Relaxed structures from a DFT study of the Ni vacancy at the 1/2⟨110⟩ edge dislocation in Ni (Fm-3m)

They can include metastable forms and reference structures, such as a clean host or a free molecule. Learned potentials proposed many of the starting structures, and made any amorphous part.

The defect in the dipole's cell (Ni743, net moment 478 μB), relaxed in RPBE with the first 502 atoms held:
743
Lattice="39.1815 0 0 0.065 24.6281 2.177 0 0 8.7077" pbc="T T T"
Ni 13.014 1.258 0.639
Ni 28.683 6.847 0.636
Ni 23.668 6.92 0.636
Ni 26.174 6.865 0.636
Ni 31.193 6.863 0.636
Ni 33.701 6.915 0.635
Ni 21.172 7.009 0.636
Ni 36.202 7.001 0.634
Ni 18.698 7.128 0.649
Ni 38.684 7.111 0.64
Ni 26.06 0.731 0.725
Ni 28.665 0.705 0.728
Ni 31.269 0.728 0.726
Ni 23.46 0.802 0.715
Ni 33.866 0.796 0.716
Ni 20.858 0.911 0.698
Ni 36.464 0.9 0.699
Ni 18.248 1.038 0.679
Ni 39.068 1.021 0.682
Ni 15.633 1.165 0.658
Ni 1.95 7.242 0.672
Ni 16.267 7.271 0.694
Ni 4.35 7.377 0.751
Ni 13.881 7.39 0.792
Ni 6.726 7.414 0.866
Ni 9.112 7.386 0.933
Ni 11.504 7.396 0.901
Ni 17.029 3.124 1.344
Ni 3.725 3.226 1.322
Ni 14.4 3.247 1.309
Ni 6.372 3.305 1.284
Ni 9.052 3.316 1.261
Ni 11.738 3.307 1.273
Ni 25.069 15.135 1.347
Ni 24.807 2.797 1.403
Ni 27.382 2.752 1.409
Ni 29.956 2.751 1.409
Ni 32.53 2.794 1.404
Ni 22.227 2.881 1.39
Ni 35.106 2.874 1.392
Ni 19.637 2.994 1.37
Ni 37.691 2.981 1.375
Ni 1.107 3.103 1.352
Ni 24.971 8.947 1.364
Ni 27.45 8.913 1.356
Ni 29.931 8.911 1.356
Ni 32.411 8.943 1.363
Ni 22.498 9.021 1.375
Ni 34.887 9.013 1.372
Ni 20.04 9.131 1.393
Ni 37.35 9.117 1.386
Ni 0.614 9.246 1.412
Ni 17.6 9.268 1.424
Ni 32.336 15.127 1.351
Ni 22.64 15.215 1.405
Ni 34.765 15.207 1.408
Ni 20.211 15.354 1.45
Ni 15.171 9.404 1.471
Ni 12.743 9.474 1.529
Ni 17.768 15.489 1.479
Ni 7.706 5.32 1.839
Ni 10.4 5.315 1.826
Ni 4.979 5.29 1.928
Ni 13.115 5.297 1.888
Ni 28.704 17.22 1.934
Ni 18.449 5.08 2.047
Ni 2.304 5.186 2.016
Ni 15.824 5.208 1.991
Ni 26.314 17.205 1.98
Ni 31.092 17.194 1.988
Ni 26.131 4.813 2.101
Ni 28.675 4.793 2.104
Ni 31.219 4.811 2.102
Ni 23.583 4.872 2.093
Ni 33.765 4.868 2.095
Ni 21.026 4.964 2.076
Ni 36.318 4.956 2.081
Ni 38.884 5.065 2.058
Ni 23.775 11.042 2.103
Ni 26.235 10.99 2.083
Ni 28.695 10.974 2.074
Ni 31.156 10.986 2.083
Ni 33.618 11.035 2.101
Ni 21.322 11.14 2.126
Ni 36.073 11.129 2.122
Ni 23.938 17.223 2.092
Ni 33.468 17.216 2.102
Ni 18.88 11.273 2.152
Ni 16.441 11.41 2.183
Ni 21.547 17.353 2.184
Ni 19.109 17.493 2.223
Ni 27.405 23.308 2.239
Ni 30.05 23.306 2.238
Ni 24.772 23.355 2.228
Ni 32.679 23.351 2.227
Ni 35.293 23.446 2.207
Ni 22.154 23.455 2.208
Ni 19.539 23.582 2.188
Ni 16.931 23.709 2.169
Ni 16.941 1.103 2.846
Ni 14.324 1.217 2.825
Ni 29.938 6.85 2.813
Ni 24.92 6.888 2.813
Ni 27.428 6.852 2.813
Ni 32.447 6.885 2.813
Ni 22.418 6.961 2.812
Ni 34.953 6.954 2.812
Ni 19.931 7.065 2.817
Ni 37.446 7.053 2.812
Ni 0.732 7.174 2.829
Ni 17.476 7.196 2.843
Ni 27.479 13.049 2.788
Ni 29.92 13.046 2.789
Ni 25.035 13.074 2.814
Ni 32.365 13.067 2.815
Ni 34.812 13.142 2.85
Ni 22.589 13.151 2.85
Ni 27.362 0.712 2.904
Ni 29.968 0.711 2.905
Ni 24.76 0.761 2.898
Ni 32.568 0.757 2.899
Ni 35.164 0.845 2.885
Ni 22.16 0.853 2.884
Ni 19.554 0.973 2.865
Ni 37.765 0.959 2.868
Ni 3.156 7.313 2.882
Ni 15.07 7.342 2.914
Ni 20.15 13.279 2.883
Ni 17.709 13.417 2.911
Ni 5.539 7.412 2.986
Ni 12.693 7.405 3.028
Ni 20.642 19.477 3.014
Ni 18.051 19.599 2.978
Ni 7.917 7.398 3.088
Ni 10.31 7.385 3.107
Ni 34.149 19.347 3.078
Ni 23.295 19.355 3.089
Ni 26.022 19.294 3.191
Ni 28.723 19.287 3.222
Ni 31.426 19.287 3.182
Ni 7.709 3.316 3.446
Ni 10.396 3.313 3.439
Ni 38.988 3.041 3.541
Ni 18.335 3.058 3.535
Ni 2.413 3.166 3.515
Ni 15.718 3.189 3.505
Ni 5.044 3.275 3.48
Ni 13.074 3.287 3.467
Ni 26.21 8.926 3.536
Ni 28.69 8.908 3.532
Ni 31.171 8.923 3.536
Ni 23.733 8.979 3.546
Ni 33.65 8.973 3.544
Ni 26.282 15.124 3.499
Ni 28.702 15.123 3.478
Ni 31.123 15.117 3.502
Ni 28.669 2.746 3.586
Ni 23.518 2.835 3.574
Ni 26.095 2.769 3.584
Ni 31.243 2.767 3.585
Ni 33.817 2.83 3.576
Ni 20.934 2.935 3.558
Ni 36.397 2.925 3.561
Ni 21.267 9.072 3.56
Ni 36.121 9.061 3.555
Ni 18.818 9.197 3.583
Ni 38.576 9.179 3.574
Ni 16.385 9.34 3.623
Ni 23.854 15.164 3.553
Ni 33.551 15.156 3.557
Ni 21.427 15.282 3.606
Ni 35.98 15.273 3.609
Ni 18.992 15.424 3.644
Ni 13.957 9.45 3.677
Ni 16.54 15.546 3.665
Ni 32.739 21.32 3.747
Ni 22.068 21.431 3.714
Ni 35.373 21.423 3.711
Ni 19.453 21.563 3.685
Ni 16.857 21.684 3.663
Ni 24.708 21.325 3.751
Ni 27.382 21.292 3.781
Ni 30.07 21.288 3.779
Ni 9.055 5.318 4.001
Ni 11.751 5.312 4.023
Ni 6.346 5.315 4.052
Ni 14.48 5.262 4.12
Ni 27.507 17.217 4.121
Ni 29.9 17.211 4.126
Ni 19.742 5.019 4.241
Ni 37.598 5.008 4.248
Ni 0.997 5.125 4.218
Ni 17.145 5.144 4.201
Ni 3.63 5.245 4.156
Ni 25.125 17.199 4.21
Ni 32.28 17.189 4.22
Ni 24.858 4.838 4.275
Ni 27.404 4.798 4.28
Ni 29.947 4.797 4.28
Ni 32.491 4.835 4.277
Ni 22.306 4.915 4.263
Ni 35.04 4.909 4.266
Ni 25.005 11.011 4.269
Ni 27.465 10.979 4.253
Ni 29.926 10.977 4.254
Ni 32.387 11.005 4.269
Ni 22.548 11.086 4.291
Ni 34.847 11.077 4.288
Ni 20.1 11.204 4.315
Ni 37.297 11.19 4.31
Ni 17.661 11.343 4.344
Ni 22.747 17.28 4.322
Ni 34.66 17.274 4.329
Ni 15.63 23.765 4.337
Ni 15.22 11.467 4.377
Ni 20.335 17.426 4.386
Ni 17.874 17.554 4.407
Ni 26.086 23.325 4.412
Ni 28.728 23.302 4.417
Ni 31.367 23.322 4.411
Ni 23.463 23.399 4.395
Ni 33.986 23.393 4.394
Ni 20.846 23.517 4.375
Ni 36.598 23.506 4.375
Ni 18.234 23.647 4.355
Ni 18.248 1.038 5.032
Ni 39.068 1.021 5.036
Ni 15.633 1.165 5.012
Ni 13.014 1.258 4.993
Ni 28.683 6.847 4.99
Ni 23.668 6.92 4.989
Ni 26.174 6.865 4.99
Ni 31.193 6.863 4.99
Ni 33.701 6.915 4.989
Ni 21.172 7.009 4.99
Ni 36.202 7.001 4.988
Ni 18.698 7.128 5.003
Ni 38.684 7.111 4.994
Ni 1.95 7.242 5.026
Ni 16.267 7.271 5.048
Ni 28.699 13.046 4.962
Ni 23.811 13.104 5.009
Ni 26.257 13.056 4.975
Ni 31.142 13.051 4.976
Ni 33.589 13.097 5.01
Ni 21.369 13.211 5.044
Ni 36.033 13.2 5.043
Ni 26.06 0.731 5.079
Ni 28.665 0.706 5.082
Ni 31.269 0.728 5.08
Ni 23.46 0.802 5.069
Ni 33.866 0.796 5.069
Ni 20.858 0.911 5.052
Ni 36.464 0.9 5.053
Ni 4.35 7.376 5.105
Ni 13.881 7.39 5.146
Ni 18.93 13.349 5.075
Ni 16.486 13.479 5.1
Ni 16.768 19.653 5.144
Ni 6.726 7.414 5.22
Ni 21.957 19.413 5.221
Ni 35.48 19.403 5.214
Ni 19.341 19.54 5.171
Ni 9.112 7.386 5.287
Ni 11.504 7.395 5.255
Ni 24.656 19.314 5.321
Ni 32.793 19.306 5.309
Ni 27.377 19.29 5.393
Ni 30.069 19.285 5.389
Ni 6.372 3.305 5.638
Ni 9.051 3.316 5.615
Ni 11.738 3.307 5.626
Ni 22.227 2.881 5.744
Ni 35.106 2.874 5.746
Ni 19.637 2.994 5.724
Ni 37.691 2.981 5.728
Ni 1.107 3.103 5.706
Ni 17.029 3.124 5.698
Ni 3.725 3.226 5.675
Ni 14.4 3.247 5.663
Ni 24.971 8.947 5.717
Ni 27.45 8.913 5.71
Ni 29.931 8.911 5.71
Ni 32.411 8.943 5.716
Ni 22.498 9.021 5.729
Ni 34.887 9.013 5.726
Ni 20.04 9.131 5.746
Ni 37.35 9.117 5.739
Ni 25.069 15.135 5.701
Ni 27.492 15.124 5.66
Ni 29.911 15.119 5.662
Ni 32.336 15.127 5.705
Ni 24.807 2.797 5.757
Ni 27.382 2.752 5.762
Ni 29.956 2.751 5.763
Ni 32.53 2.794 5.758
Ni 0.614 9.246 5.765
Ni 17.6 9.268 5.778
Ni 15.171 9.404 5.825
Ni 22.64 15.215 5.758
Ni 34.765 15.207 5.761
Ni 20.211 15.354 5.804
Ni 17.768 15.489 5.833
Ni 18.153 21.625 5.85
Ni 12.743 9.474 5.883
Ni 26.041 21.301 5.946
Ni 31.409 21.295 5.943
Ni 23.384 21.371 5.908
Ni 34.06 21.365 5.905
Ni 20.758 21.497 5.875
Ni 28.726 21.289 5.962
Ni 7.706 5.32 6.193
Ni 10.4 5.315 6.18
Ni 13.115 5.297 6.241
Ni 15.824 5.208 6.345
Ni 4.98 5.29 6.282
Ni 26.314 17.205 6.333
Ni 28.704 17.22 6.288
Ni 31.092 17.194 6.342
Ni 23.583 4.872 6.447
Ni 33.765 4.868 6.449
Ni 21.026 4.964 6.43
Ni 36.318 4.956 6.435
Ni 18.449 5.08 6.401
Ni 38.884 5.065 6.412
Ni 2.304 5.186 6.37
Ni 26.235 10.99 6.437
Ni 28.695 10.974 6.428
Ni 31.156 10.986 6.437
Ni 23.938 17.223 6.446
Ni 26.131 4.813 6.455
Ni 28.675 4.793 6.458
Ni 31.219 4.811 6.456
Ni 23.775 11.042 6.457
Ni 33.618 11.035 6.455
Ni 21.322 11.14 6.479
Ni 36.073 11.129 6.476
Ni 18.88 11.273 6.506
Ni 16.441 11.41 6.537
Ni 33.468 17.216 6.456
Ni 21.547 17.353 6.537
Ni 19.539 23.582 6.542
Ni 16.931 23.709 6.523
Ni 19.109 17.493 6.577
Ni 27.405 23.308 6.593
Ni 30.05 23.306 6.592
Ni 24.772 23.355 6.582
Ni 32.679 23.351 6.581
Ni 35.293 23.446 6.561
Ni 22.154 23.455 6.562
Ni 27.479 13.049 7.142
Ni 29.92 13.046 7.142
Ni 35.164 0.845 7.239
Ni 22.16 0.853 7.238
Ni 19.554 0.973 7.219
Ni 37.765 0.959 7.222
Ni 16.941 1.103 7.2
Ni 14.324 1.217 7.179
Ni 29.938 6.85 7.167
Ni 24.92 6.888 7.167
Ni 27.428 6.852 7.167
Ni 32.447 6.885 7.167
Ni 22.418 6.961 7.166
Ni 34.953 6.954 7.166
Ni 19.931 7.065 7.171
Ni 37.446 7.053 7.167
Ni 0.732 7.174 7.183
Ni 17.476 7.196 7.197
Ni 3.156 7.313 7.236
Ni 25.035 13.074 7.168
Ni 32.365 13.067 7.169
Ni 34.812 13.142 7.204
Ni 22.589 13.151 7.204
Ni 20.15 13.279 7.237
Ni 27.362 0.712 7.258
Ni 29.968 0.711 7.259
Ni 24.76 0.761 7.252
Ni 32.568 0.757 7.253
Ni 15.07 7.342 7.268
Ni 5.539 7.412 7.34
Ni 17.709 13.417 7.265
Ni 18.051 19.599 7.332
Ni 7.917 7.398 7.442
Ni 12.694 7.405 7.382
Ni 34.149 19.347 7.432
Ni 23.294 19.354 7.442
Ni 20.642 19.477 7.368
Ni 10.31 7.385 7.461
Ni 26.022 19.294 7.545
Ni 31.426 19.287 7.536
Ni 28.723 19.288 7.576
Ni 5.044 3.275 7.834
Ni 7.709 3.316 7.8
Ni 10.396 3.314 7.793
Ni 13.074 3.287 7.821
Ni 28.702 15.123 7.833
Ni 28.669 2.746 7.94
Ni 23.518 2.835 7.928
Ni 26.095 2.769 7.938
Ni 31.243 2.767 7.939
Ni 33.817 2.83 7.93
Ni 20.934 2.935 7.912
Ni 36.397 2.925 7.915
Ni 38.988 3.041 7.895
Ni 18.335 3.058 7.889
Ni 2.413 3.167 7.869
Ni 15.718 3.19 7.859
Ni 26.21 8.926 7.89
Ni 28.69 8.908 7.886
Ni 31.171 8.923 7.89
Ni 23.733 8.979 7.9
Ni 33.65 8.973 7.898
Ni 21.267 9.072 7.914
Ni 36.121 9.061 7.909
Ni 18.818 9.197 7.937
Ni 38.576 9.179 7.928
Ni 26.282 15.124 7.853
Ni 31.123 15.117 7.856
Ni 23.854 15.164 7.907
Ni 33.551 15.156 7.911
Ni 16.385 9.34 7.977
Ni 13.957 9.45 8.031
Ni 21.427 15.282 7.961
Ni 35.98 15.273 7.963
Ni 18.992 15.424 7.998
Ni 16.54 15.546 8.019
Ni 19.453 21.563 8.038
Ni 16.857 21.684 8.016
Ni 24.707 21.325 8.105
Ni 27.382 21.292 8.135
Ni 30.069 21.288 8.133
Ni 32.739 21.32 8.101
Ni 22.068 21.431 8.067
Ni 35.373 21.423 8.065
Ni 6.346 5.315 8.406
Ni 9.054 5.318 8.355
Ni 11.751 5.312 8.377
Ni 3.63 5.245 8.51
Ni 14.48 5.262 8.474
Ni 27.507 17.217 8.475
Ni 29.901 17.211 8.48
Ni 24.858 4.838 8.629
Ni 27.404 4.798 8.634
Ni 29.947 4.797 8.635
Ni 32.491 4.835 8.631
Ni 22.306 4.915 8.617
Ni 35.04 4.909 8.62
Ni 19.742 5.019 8.595
Ni 37.598 5.008 8.602
Ni 0.997 5.125 8.572
Ni 17.145 5.144 8.556
Ni 25.005 11.011 8.623
Ni 27.465 10.979 8.608
Ni 29.926 10.976 8.608
Ni 32.387 11.005 8.623
Ni 22.548 11.086 8.645
Ni 34.847 11.077 8.642
Ni 25.125 17.2 8.564
Ni 32.28 17.189 8.575
Ni 20.1 11.204 8.669
Ni 37.297 11.19 8.664
Ni 17.661 11.343 8.698
Ni 15.22 11.467 8.731
Ni 22.747 17.28 8.676
Ni 34.66 17.274 8.683
Ni 20.335 17.426 8.74
Ni 23.463 23.399 8.749
Ni 33.986 23.393 8.749
Ni 20.846 23.517 8.729
Ni 36.598 23.506 8.729
Ni 18.234 23.647 8.709
Ni 15.63 23.765 8.691
Ni 17.874 17.554 8.761
Ni 26.086 23.325 8.766
Ni 28.728 23.303 8.771
Ni 31.367 23.322 8.765
Ni 28.699 13.046 9.315
Ni 26.258 13.056 9.329
Ni 31.142 13.051 9.331
Ni 23.811 13.104 9.363
Ni 33.589 13.097 9.364
Ni 21.369 13.211 9.398
Ni 36.033 13.2 9.397
Ni 18.93 13.349 9.429
Ni 16.486 13.479 9.454
Ni 19.341 19.54 9.525
Ni 16.768 19.653 9.498
Ni 21.957 19.413 9.576
Ni 35.48 19.403 9.569
Ni 24.656 19.314 9.675
Ni 27.377 19.289 9.747
Ni 30.069 19.285 9.744
Ni 32.793 19.306 9.663
Ni 27.492 15.124 10.014
Ni 29.911 15.119 10.016
Ni 20.758 21.497 10.229
Ni 18.153 21.625 10.204
Ni 26.041 21.301 10.3
Ni 28.726 21.289 10.316
Ni 31.409 21.295 10.297
Ni 23.384 21.371 10.262
Ni 34.06 21.365 10.259
Ni 5.109 1.242 0.645
Ni 7.734 1.294 0.632
Ni 10.378 1.297 0.63
Ni 2.496 1.142 0.664
Ni 3.046 9.383 1.454
Ni 5.476 9.475 1.509
Ni 37.197 15.342 1.452
Ni 0.462 15.473 1.481
Ni 2.928 15.585 1.497
Ni 15.306 15.596 1.495
Ni 5.407 15.679 1.512
Ni 7.857 15.718 1.519
Ni 10.345 15.698 1.514
Ni 12.83 15.664 1.507
Ni 7.901 9.489 1.556
Ni 10.32 9.482 1.564
Ni 38.518 11.255 2.146
Ni 6.521 23.864 2.145
Ni 9.122 23.896 2.141
Ni 11.727 23.878 2.143
Ni 1.777 11.389 2.175
Ni 4.221 11.501 2.207
Ni 13.997 11.51 2.218
Ni 6.667 11.558 2.24
Ni 35.865 17.345 2.189
Ni 38.312 17.478 2.226
Ni 1.613 17.592 2.235
Ni 16.629 17.608 2.233
Ni 4.136 17.681 2.234
Ni 11.616 17.743 2.233
Ni 14.126 17.693 2.233
Ni 9.085 17.758 2.233
Ni 37.903 23.568 2.189
Ni 1.327 23.689 2.171
Ni 3.926 23.794 2.155
Ni 14.329 23.813 2.152
Ni 9.11 11.562 2.26
Ni 11.551 11.552 2.251
Ni 1.191 1.081 2.849
Ni 3.802 1.197 2.831
Ni 6.419 1.275 2.815
Ni 9.055 1.3 2.806
Ni 11.698 1.283 2.809
Ni 37.253 13.266 2.882
Ni 0.513 13.4 2.909
Ni 2.963 13.518 2.931
Ni 15.259 13.531 2.935
Ni 5.421 13.602 2.949
Ni 5.322 19.736 2.939
Ni 7.833 19.779 2.935
Ni 10.383 19.804 2.941
Ni 12.933 19.773 2.947
Ni 7.879 13.637 2.965
Ni 10.339 13.631 2.97
Ni 12.801 13.601 2.956
Ni 36.793 19.465 3.01
Ni 0.2 19.582 2.977
Ni 2.766 19.68 2.957
Ni 15.487 19.701 2.958
Ni 1.832 9.315 3.607
Ni 38.418 15.409 3.645
Ni 3.981 21.756 3.646
Ni 6.55 21.822 3.639
Ni 11.695 21.838 3.638
Ni 14.272 21.779 3.646
Ni 9.118 21.851 3.635
Ni 4.261 9.438 3.657
Ni 6.689 9.489 3.712
Ni 9.111 9.483 3.742
Ni 11.53 9.481 3.729
Ni 1.691 15.531 3.666
Ni 4.165 15.632 3.672
Ni 14.07 15.635 3.678
Ni 6.632 15.703 3.668
Ni 9.102 15.706 3.684
Ni 11.59 15.684 3.687
Ni 37.984 21.548 3.684
Ni 1.397 21.664 3.663
Ni 0.557 11.322 4.337
Ni 2.63 23.741 4.338
Ni 5.224 23.835 4.326
Ni 7.82 23.887 4.319
Ni 10.422 23.889 4.317
Ni 13.028 23.851 4.323
Ni 2.998 11.45 4.367
Ni 5.443 11.534 4.4
Ni 12.774 11.537 4.413
Ni 7.89 11.561 4.429
Ni 10.33 11.558 4.435
Ni 37.079 17.414 4.389
Ni 0.363 17.537 4.41
Ni 2.861 17.639 4.411
Ni 5.371 17.712 4.385
Ni 12.876 17.722 4.41
Ni 15.382 17.654 4.41
Ni 7.846 17.751 4.383
Ni 10.36 17.754 4.41
Ni 39.207 23.629 4.356
Ni 2.496 1.142 5.018
Ni 5.109 1.243 4.999
Ni 7.734 1.294 4.986
Ni 10.378 1.298 4.984
Ni 38.473 13.333 5.073
Ni 1.736 13.462 5.098
Ni 4.19 13.563 5.116
Ni 6.65 13.621 5.132
Ni 9.11 13.634 5.146
Ni 11.571 13.619 5.142
Ni 14.031 13.572 5.123
Ni 1.484 19.634 5.142
Ni 4.039 19.723 5.126
Ni 14.21 19.741 5.128
Ni 6.578 19.777 5.114
Ni 9.113 19.807 5.115
Ni 11.658 19.793 5.119
Ni 38.092 19.524 5.168
Ni 3.046 9.382 5.808
Ni 37.197 15.342 5.806
Ni 0.46 15.473 5.835
Ni 2.922 15.581 5.849
Ni 15.306 15.595 5.849
Ni 0.102 21.608 5.85
Ni 2.689 21.716 5.832
Ni 15.563 21.735 5.83
Ni 5.265 21.798 5.821
Ni 7.835 21.846 5.815
Ni 12.983 21.814 5.818
Ni 10.407 21.852 5.814
Ni 5.475 9.474 5.862
Ni 7.901 9.488 5.91
Ni 10.32 9.481 5.918
Ni 5.396 15.659 5.853
Ni 7.87 15.696 5.86
Ni 10.351 15.694 5.866
Ni 12.831 15.664 5.861
Ni 36.682 21.485 5.873
Ni 38.519 11.255 6.5
Ni 1.777 11.389 6.529
Ni 35.863 17.345 6.542
Ni 37.903 23.568 6.542
Ni 1.327 23.689 6.525
Ni 3.925 23.794 6.51
Ni 14.329 23.813 6.506
Ni 6.521 23.865 6.502
Ni 9.122 23.896 6.496
Ni 11.727 23.878 6.496
Ni 4.221 11.5 6.561
Ni 13.997 11.51 6.572
Ni 6.667 11.556 6.592
Ni 9.11 11.562 6.613
Ni 11.551 11.552 6.605
Ni 38.306 17.478 6.58
Ni 1.606 17.592 6.588
Ni 16.631 17.608 6.587
Ni 4.109 17.68 6.588
Ni 6.608 17.737 6.586
Ni 11.623 17.743 6.587
Ni 14.131 17.693 6.587
Ni 9.109 17.758 6.586
Ni 1.19 1.083 7.204
Ni 3.801 1.198 7.185
Ni 6.419 1.275 7.168
Ni 9.055 1.301 7.161
Ni 11.699 1.284 7.164
Ni 37.253 13.266 7.235
Ni 0.514 13.4 7.263
Ni 2.963 13.518 7.285
Ni 15.259 13.531 7.289
Ni 5.42 13.598 7.304
Ni 7.88 13.631 7.32
Ni 10.34 13.63 7.323
Ni 12.8 13.601 7.31
Ni 0.198 19.582 7.331
Ni 2.76 19.684 7.314
Ni 15.487 19.701 7.312
Ni 5.309 19.758 7.307
Ni 7.846 19.8 7.302
Ni 10.388 19.808 7.297
Ni 12.935 19.773 7.3
Ni 36.793 19.465 7.364
Ni 1.832 9.316 7.962
Ni 4.261 9.439 8.011
Ni 38.418 15.41 8
Ni 1.692 15.532 8.022
Ni 4.161 15.627 8.034
Ni 14.07 15.635 8.032
Ni 6.633 15.689 8.046
Ni 9.107 15.701 8.047
Ni 11.589 15.685 8.043
Ni 37.984 21.548 8.038
Ni 1.396 21.665 8.018
Ni 3.977 21.761 8.004
Ni 6.55 21.826 7.997
Ni 11.695 21.84 7.992
Ni 14.273 21.78 8
Ni 9.121 21.855 7.992
Ni 6.689 9.489 8.066
Ni 9.111 9.484 8.096
Ni 11.53 9.482 8.083
Ni 0.558 11.323 8.691
Ni 3 11.453 8.722
Ni 37.079 17.414 8.743
Ni 39.206 23.63 8.711
Ni 2.626 23.745 8.694
Ni 5.222 23.837 8.681
Ni 7.821 23.888 8.674
Ni 10.425 23.894 8.673
Ni 13.029 23.852 8.677
Ni 5.445 11.535 8.755
Ni 12.773 11.537 8.767
Ni 7.888 11.562 8.784
Ni 10.328 11.562 8.791
Ni 0.363 17.538 8.763
Ni 2.862 17.641 8.766
Ni 5.373 17.714 8.789
Ni 12.876 17.723 8.763
Ni 15.382 17.655 8.764
Ni 7.846 17.752 8.788
Ni 10.361 17.756 8.764
Ni 38.474 13.333 9.427
Ni 1.737 13.463 9.452
Ni 4.192 13.566 9.472
Ni 6.65 13.626 9.491
Ni 9.107 13.638 9.502
Ni 11.57 13.62 9.496
Ni 14.031 13.572 9.477
Ni 38.091 19.525 9.522
Ni 1.482 19.635 9.498
Ni 4.045 19.718 9.489
Ni 14.21 19.741 9.482
Ni 6.578 19.766 9.491
Ni 9.108 19.802 9.479
Ni 11.66 19.795 9.475
Ni 36.681 21.485 10.227
Ni 0.101 21.608 10.204
Ni 2.689 21.715 10.186
Ni 15.563 21.735 10.184
Ni 5.266 21.794 10.176
Ni 7.834 21.842 10.17
Ni 12.983 21.814 10.172
Ni 10.407 21.852 10.168
